Relaxed point defects in Ba3Te2Si2 (P2/c)

Each is one defect in a periodic cell, named by the atoms that it adds and removes. Nearby atoms may have rearranged, and its site needn't be the most stable one. Unless it was free, the lattice is the bulk crystal's, which may come from another functional.

One Te vacancy (Ba36Si24Te23), relaxed in r2SCAN+rVV10:
83
Lattice="-0.9399 -9.7462 8.5342 -12.6286 19.4925 -8.5437 -12.6286 -9.7462 -8.5437" pbc="T T T"
Si -24.571 8.199 -15.651
Si -24.867 6.391 -13.997
Te -20.806 6.181 -13.71
Te -20.955 11.035 -13.737
Ba -23.096 3.866 -12.389
Ba -19.166 1.124 -10.691
Ba -19.169 6.024 -10.696
Ba -19.177 10.86 -10.68
Te -21.473 -1.345 -9.503
Te -21.258 3.55 -9.481
Ba -15.253 -5.866 -9.009
Ba -15.272 3.871 -9.001
Ba -15.306 13.629 -9.001
Ba -15.187 -1.033 -8.741
Ba -15.236 8.716 -8.747
Ba -23.605 1.081 -8.305
Te -17.519 -3.562 -7.657
Te -17.363 1.365 -7.587
Te -17.602 6.175 -7.636
Te -17.389 11.096 -7.57
Si -13.516 6.389 -7.379
Si -13.51 16.144 -7.399
Si -13.442 -3.36 -7.347
Si -11.875 -1.557 -7.1
Si -11.945 8.189 -7.103
Ba -19.64 -6.026 -6.419
Ba -19.636 -1.149 -6.415
Ba -19.697 3.679 -6.437
Si -13.811 -11.306 -5.727
Si -13.73 -1.554 -5.698
Si -13.811 8.184 -5.718
Si -12.128 -3.348 -5.425
Si -12.235 6.395 -5.437
Te -8.39 1.354 -5.239
Te -8.183 6.193 -5.163
Te -8.366 11.104 -5.243
Ba -15.694 -3.874 -4.722
Ba -15.758 5.868 -4.735
Ba -15.687 -8.72 -4.5
Ba -15.68 1.028 -4.498
Ba -15.71 10.764 -4.496
Ba -10.509 8.718 -4.054
Ba -10.513 -10.808 -4.041
Ba -10.601 -0.938 -4.011
Ba -10.45 -5.912 -3.894
Ba -10.475 3.893 -3.82
Te -18.008 -6.188 -3.403
Te -18.067 3.577 -3.413
Te -17.811 -11.119 -3.314
Te -17.797 -1.375 -3.314
Si -13.968 -6.395 -3.124
Si -14.007 3.374 -3.093
Si -12.409 11.293 -2.861
Si -12.39 -8.185 -2.845
Si -12.428 1.592 -2.817
Ba -6.584 -3.711 -2.155
Ba -6.563 1.14 -2.139
Ba -6.551 6.037 -2.132
Si -14.261 -8.188 -1.461
Si -14.294 1.571 -1.436
Si -12.703 -16.142 -1.211
Si -12.685 -6.391 -1.185
Si -12.73 3.375 -1.147
Te -8.864 -1.359 -0.982
Te -8.823 -11.131 -0.933
Te -8.647 -6.184 -0.926
Te -8.656 3.563 -0.894
Ba -2.597 -1.027 -0.231
Ba -10.979 -8.721 0.189
Ba -10.996 1.045 0.22
Ba -10.947 -13.68 0.405
Ba -10.944 -3.879 0.431
Ba -10.933 5.89 0.441
Te -4.96 -3.548 0.842
Te -4.729 1.364 0.946
Ba -7.04 -10.869 2.119
Ba -7.042 -6.022 2.119
Ba -7.025 -1.126 2.13
Ba -3.124 -3.883 3.787
Te -5.408 -6.19 5.143
Te -5.236 -11.12 5.208
Si -1.355 -6.406 5.393
Si -1.644 -8.194 7.068
